Relaxed structures: CaS2C2O6F6

Sheets with different numbers of (0001) layers were taken from layered CaS2C2O6F6, stacked as in the bulk. Each sheet stands free in vacuum, and its atoms and in-plane lattice relaxed.

CaS2C2O6F6 (R-3), relaxed in HSE06+D3 (VASP):
{"group": "R-3", "cell": {"a": 5.444, "c": 31.108}, "sites": [["C", "6c", 0, 0, 0.2193], ["Ca", "3a", 0, 0, 0], ["F", "18f", 0.0472, 0.7968, 0.2049], ["O", "18f", 0.0545, 0.6112, 0.377], ["S", "6c", 0, 0, 0.2782]]}

CaS2C2O6F6 (R-3), relaxed in rVV10 (our DFT code):
{"group": "R-3", "cell": {"a": 5.277, "c": 31.634}, "sites": [["C", "6c", 0, 0, 0.2182], ["Ca", "3a", 0, 0, 0], ["F", "18f", 0.0341, 0.7777, 0.204], ["O", "18f", 0.0234, 0.7418, 0.7109], ["S", "6c", 0, 0, 0.2775]]}

CaS2C2O6F6 (R-3), relaxed in r2SCAN+D3(BJ) (our DFT code):
{"group": "R-3", "cell": {"a": 5.347, "c": 31.145}, "sites": [["C", "6c", 0, 0, 0.2187], ["Ca", "3a", 0, 0, 0], ["F", "18f", 0.0378, 0.7869, 0.2044], ["O", "18f", 0.0365, 0.7568, 0.7105], ["S", "6c", 0, 0, 0.2779]]}

CaS2C2O6F6 (R-3), relaxed in LDA (SIESTA) (doubtful: it relaxed to a cell whose proportions differ from the given one's by over 8%):
{"group": "R-3", "cell": {"a": 4.941, "c": 30.814}, "sites": [["C", "6c", 0, 0, 0.216], ["Ca", "3a", 0, 0, 0], ["F", "18f", 0.0469, 0.2756, 0.2018], ["O", "18f", 0.0075, 0.716, 0.2876], ["S", "6c", 0, 0, 0.2758]]}

A sheet of CaS2C2O6F6 (R-3), 1 layer, relaxed in HSE06+D3 (VASP):
17
Lattice="5.3881 0 0 -2.6941 4.6663 0 0 0 21.1814" pbc="T T F"
F -0.771 2.121 6.561
F 1.242 2.938 6.561
F -0.471 4.273 6.561
C 0 3.111 7.011
S 0 3.111 8.848
O 0.487 1.807 9.207
O -1.373 3.341 9.207
O 0.886 4.185 9.207
Ca 0 0 10.591
O 1.808 0.482 11.974
O 4.067 1.325 11.974
O 2.207 2.859 11.974
S 2.694 1.555 12.333
C 2.694 1.555 14.171
F 3.166 0.393 14.62
F 1.452 1.728 14.62
F 3.465 2.545 14.62

A sheet of CaS2C2O6F6 (R-3), 1 layer, relaxed in rVV10 (our DFT code):
17
Lattice="5.3019 0 0 -2.6509 4.5916 0 0 0 21.1814" pbc="T T F"
F -0.712 2.007 6.505
F 1.269 2.971 6.505
F -0.556 4.205 6.505
C 0 3.061 6.957
S 0 3.061 8.832
O 0.611 1.771 9.198
O -1.423 3.177 9.198
O 0.812 4.236 9.198
Ca 0 0 10.591
O 1.839 0.356 11.984
O 4.074 1.415 11.984
O 2.04 2.821 11.984
S 2.651 1.531 12.349
C 2.651 1.531 14.225
F 3.207 0.387 14.676
F 1.382 1.621 14.676
F 3.363 2.584 14.676

A sheet of CaS2C2O6F6 (R-3), 1 layer, relaxed in r2SCAN+D3(BJ) (our DFT code):
17
Lattice="5.3396 0 0 -2.6698 4.6243 0 0 0 21.1814" pbc="T T F"
F -0.727 2.063 6.573
F 1.247 2.963 6.573
F -0.519 4.223 6.573
C 0 3.083 7.019
S 0 3.083 8.865
O 0.561 1.791 9.225
O -1.399 3.243 9.225
O 0.838 4.214 9.225
Ca 0 0 10.591
O 1.831 0.41 11.956
O 4.069 1.381 11.956
O 2.109 2.833 11.956
S 2.67 1.541 12.317
C 2.67 1.541 14.163
F 3.189 0.402 14.608
F 1.423 1.662 14.608
F 3.397 2.561 14.608

A sheet of CaS2C2O6F6 (R-3), 1 layer, relaxed in LDA (SIESTA):
17
Lattice="4.9205 0 0 -2.4602 4.2613 0 0 0 21.1814" pbc="T T F"
F -0.81 1.874 6.528
F 1.242 2.623 6.528
F -0.432 4.026 6.528
C 0 2.841 6.968
S 0 2.841 8.81
O 0.743 1.629 9.175
O -1.421 2.804 9.175
O 0.678 4.09 9.175
Ca 0 0 10.591
O 1.782 0.171 12.007
O 3.881 1.458 12.007
O 1.717 2.633 12.007
S 2.46 1.42 12.371
C 2.46 1.42 14.214
F 2.892 0.235 14.653
F 1.218 1.639 14.653
F 3.27 2.387 14.653

A sheet of CaS2C2O6F6 (R-3), 2 layers, relaxed in HSE06+D3 (VASP):
34
Lattice="5.3953 0 0 -2.6976 4.6724 0 0 0 31.7241" pbc="T T F"
F -0.767 2.123 6.583
F 1.242 2.947 6.583
F -0.476 4.275 6.583
C 0 3.115 7.032
S 0 3.115 8.87
O 0.487 1.811 9.229
O -1.372 3.345 9.229
O 0.885 4.188 9.229
Ca 0 0 10.604
O 1.807 0.487 11.983
O 4.07 1.321 11.983
O 2.216 2.864 11.983
S 2.698 1.557 12.342
C 2.698 1.557 14.178
F 3.154 0.389 14.626
F 1.457 1.747 14.626
F 3.481 2.537 14.626
F -0.456 1.169 17.098
F 1.914 3.693 17.098
F -1.457 4.483 17.098
C 0 0 17.546
S 0 0 19.383
O 4.023 0.236 19.741
O 0.891 1.07 19.741
O 3.179 3.366 19.741
Ca 2.698 1.557 21.12
O -0.885 2.041 22.495
O 1.372 2.885 22.495
O -0.487 4.418 22.495
S 0 3.115 22.854
C 0 3.115 24.692
F 0.476 1.955 25.141
F -1.242 3.283 25.141
F 0.767 4.107 25.141

A sheet of CaS2C2O6F6 (R-3), 2 layers, relaxed in rVV10 (our DFT code):
34
Lattice="5.2827 0 0 -2.6414 4.575 0 0 0 31.7241" pbc="T T F"
F -0.722 2.002 6.484
F 1.268 2.949 6.484
F -0.546 4.199 6.484
C 0 3.05 6.935
S 0 3.05 8.811
O 0.619 1.763 9.178
O -1.424 3.157 9.178
O 0.805 4.23 9.178
Ca 0 0 10.577
O 1.832 0.348 11.979
O 4.065 1.412 11.979
O 2.027 2.814 11.979
S 2.641 1.525 12.345
C 2.641 1.525 14.22
F 3.142 0.355 14.67
F 1.378 1.677 14.67
F 3.404 2.543 14.67
F -0.5 1.17 17.054
F 1.878 3.557 17.054
F -1.378 4.423 17.054
C 0 0 17.504
S 0 0 19.379
O 3.859 0.113 19.745
O 0.809 1.177 19.745
O 3.256 3.286 19.745
Ca 2.641 1.525 21.148
O -0.805 1.87 22.547
O 1.424 2.943 22.547
O -0.619 4.337 22.547
S 0 3.05 22.913
C 0 3.05 24.789
F 0.546 1.901 25.24
F -1.268 3.151 25.24
F 0.722 4.098 25.24

A sheet of CaS2C2O6F6 (R-3), 2 layers, relaxed in r2SCAN+D3(BJ) (our DFT code):
34
Lattice="5.3404 0 0 -2.6702 4.6249 0 0 0 31.7241" pbc="T T F"
F -0.73 2.066 6.651
F 1.246 2.959 6.651
F -0.516 4.225 6.651
C 0 3.083 7.097
S 0 3.083 8.943
O 0.561 1.792 9.303
O -1.399 3.243 9.303
O 0.838 4.215 9.303
Ca 0 0 10.668
O 1.826 0.415 12.037
O 4.068 1.374 12.037
O 2.116 2.836 12.037
S 2.67 1.542 12.397
C 2.67 1.542 14.242
F 3.138 0.379 14.686
F 1.43 1.718 14.686
F 3.443 2.528 14.686
F -0.467 1.162 17.038
F 1.897 3.639 17.038
F -1.43 4.449 17.038
C 0 0 17.482
S 0 0 19.327
O 3.942 0.167 19.687
O 0.844 1.127 19.687
O 3.224 3.33 19.687
Ca 2.67 1.542 21.056
O -0.838 1.951 22.421
O 1.399 2.924 22.421
O -0.561 4.375 22.421
S 0 3.083 22.781
C 0 3.083 24.627
F 0.516 1.942 25.073
F -1.246 3.207 25.073
F 0.73 4.101 25.073

A sheet of CaS2C2O6F6 (R-3), 2 layers, relaxed in LDA (SIESTA):
34
Lattice="4.9317 0 0 -2.4659 4.271 0 0 0 31.7241" pbc="T T F"
F -0.849 1.915 6.654
F 1.232 2.578 6.654
F -0.383 4.049 6.654
C 0 2.847 7.093
S 0 2.847 8.937
O 0.737 1.631 9.302
O -1.422 2.817 9.302
O 0.685 4.094 9.302
Ca 0 0 10.717
O 1.783 0.176 12.13
O 3.888 1.457 12.13
O 1.726 2.638 12.13
S 2.466 1.424 12.494
C 2.466 1.424 14.337
F 2.915 0.245 14.776
F 1.22 1.624 14.776
F 3.262 2.402 14.776
F -0.449 1.179 16.948
F 1.669 3.292 16.948
F -1.22 4.071 16.948
C 0 0 17.387
S 0 0 19.23
O 0.682 1.248 19.594
O -1.726 3.056 19.594
O 1.044 4.238 19.594
Ca 2.466 1.424 21.007
O -0.685 1.601 22.423
O 1.422 2.878 22.423
O -0.737 4.063 22.423
S 0 2.847 22.787
C 0 2.847 24.631
F 0.383 1.645 25.07
F -1.232 3.117 25.07
F 0.849 3.78 25.07
